Relaxed structures: P-3m1 MgCl2(0001) on P63/mmc InSe(0001)

4 cells of MgCl2(0001) on 3 of InSe(0001), with [2-1-10] along [1-100]; the film is strained by −3.5% and −3.5% in the plane and +3.5% along its normal. The learned potential PET-MAD placed the film on the substrate, for up to three pairs of terminations. DFT then relaxed up to 6 Å on each side of the interface, with the rest of the substrate held and the rest of the film rigid, and the same atoms of each slab alone.

The interface (32 Cl, 18 In, 16 Mg and 18 Se atoms), relaxed in r2SCAN+rVV10:
84
Lattice="0 6.9726 0 -6.0385 -3.4863 0 0 0 60.48" pbc="T T F"
Se -6.032 -1.156 7.038
Se -2.006 -1.156 7.038
Se -4.019 2.33 7.038
In -4.02 -2.317 8.307
In -6.033 1.17 8.307
In -2.007 1.17 8.307
In -4.026 -2.324 11.105
In -2.013 1.162 11.105
In 0 4.648 11.105
Se -2.013 -1.162 12.372
Se -4.026 2.324 12.372
Se 0 2.324 12.372
Se -4.026 -2.324 15.501
Se -2.013 1.162 15.501
Se 0 4.648 15.501
In -2.013 -1.162 16.769
In -4.026 2.324 16.769
In 0 2.324 16.769
In -2.013 -1.162 19.56
In -4.026 2.324 19.56
In 0 2.324 19.56
Se -4.026 -2.324 20.828
Se -2.013 1.162 20.828
Se 0 4.648 20.828
Se -2.013 -1.162 23.957
Se -4.026 2.324 23.957
Se 0 2.324 23.957
In -4.026 -2.325 25.219
In -2.012 1.163 25.219
In 0 4.648 25.22
In -2.013 1.163 28.002
In -4.032 4.641 28.003
In -0.003 4.645 28.005
Se -6.037 -1.164 29.271
Se -2.022 -1.162 29.26
Se -4.026 2.315 29.269
Cl -4.2 0.05 32.682
Cl -1.197 1.788 32.696
Cl -4.202 3.55 32.697
Cl -1.17 5.271 32.705
Mg -5.212 -1.689 34.106
Mg -2.19 0.046 34.11
Mg -5.202 1.794 34.11
Mg -2.19 3.536 34.116
Cl -3.198 -1.691 35.528
Cl -0.176 0.051 35.526
Cl -3.197 1.791 35.529
Cl -0.173 3.535 35.528
Cl -4.203 0.047 38.632
Cl -1.184 1.79 38.632
Cl -4.203 3.533 38.632
Cl -1.184 5.277 38.632
Mg -5.21 -1.696 40.046
Mg -2.19 0.047 40.046
Mg -5.21 1.79 40.046
Mg -2.19 3.533 40.046
Cl -3.197 -1.696 41.46
Cl -0.178 0.047 41.46
Cl -3.197 1.79 41.46
Cl -0.178 3.533 41.46
Cl -4.203 0.047 44.682
Cl -1.184 1.79 44.682
Cl -4.203 3.533 44.682
Cl -1.184 5.277 44.682
Mg -5.21 -1.696 46.096
Mg -2.19 0.047 46.096
Mg -5.21 1.79 46.096
Mg -2.19 3.533 46.096
Cl -3.197 -1.696 47.51
Cl -0.178 0.047 47.51
Cl -3.197 1.79 47.51
Cl -0.178 3.533 47.51
Cl -4.202 0.048 50.627
Cl -1.182 1.791 50.627
Cl -4.202 3.534 50.627
Cl -1.182 5.277 50.627
Mg -5.211 -1.697 52.042
Mg -2.192 0.046 52.042
Mg -5.211 1.789 52.042
Mg -2.192 3.532 52.042
Cl -3.198 -1.7 53.465
Cl -0.179 0.043 53.465
Cl -3.198 1.787 53.465
Cl -0.179 3.53 53.465

The strained slab of P-3m1 MgCl2(0001) alone (32 Cl and 16 Mg atoms), relaxed in r2SCAN+rVV10:
48
Lattice="0 6.9726 0 -6.0385 -3.4863 0 0 0 34.56" pbc="T T F"
Cl -4.199 0.047 6.896
Cl -1.179 1.792 6.897
Cl -4.197 3.534 6.898
Cl -1.179 5.277 6.894
Mg -5.206 -1.693 8.319
Mg -2.186 0.049 8.317
Mg -5.205 1.792 8.319
Mg -2.184 3.536 8.319
Cl -3.191 -1.695 9.732
Cl -0.174 0.046 9.731
Cl -3.19 1.79 9.733
Cl -0.173 3.534 9.734
Cl -4.202 0.046 12.833
Cl -1.183 1.789 12.833
Cl -4.202 3.532 12.833
Cl -1.183 5.275 12.833
Mg -5.208 -1.697 14.247
Mg -2.189 0.046 14.247
Mg -5.208 1.789 14.247
Mg -2.189 3.532 14.247
Cl -3.196 -1.697 15.661
Cl -0.177 0.046 15.661
Cl -3.196 1.789 15.661
Cl -0.177 3.532 15.661
Cl -4.202 0.046 18.883
Cl -1.183 1.789 18.883
Cl -4.202 3.532 18.883
Cl -1.183 5.275 18.883
Mg -5.208 -1.697 20.297
Mg -2.189 0.046 20.297
Mg -5.208 1.789 20.297
Mg -2.189 3.532 20.297
Cl -3.196 -1.697 21.712
Cl -0.177 0.046 21.712
Cl -3.196 1.789 21.712
Cl -0.177 3.532 21.712
Cl -4.2 0.047 24.828
Cl -1.181 1.79 24.828
Cl -4.2 3.533 24.828
Cl -1.181 5.276 24.828
Mg -5.21 -1.699 26.243
Mg -2.191 0.045 26.243
Mg -5.21 1.788 26.243
Mg -2.191 3.531 26.243
Cl -3.197 -1.701 27.666
Cl -0.178 0.042 27.666
Cl -3.197 1.785 27.666
Cl -0.178 3.529 27.666
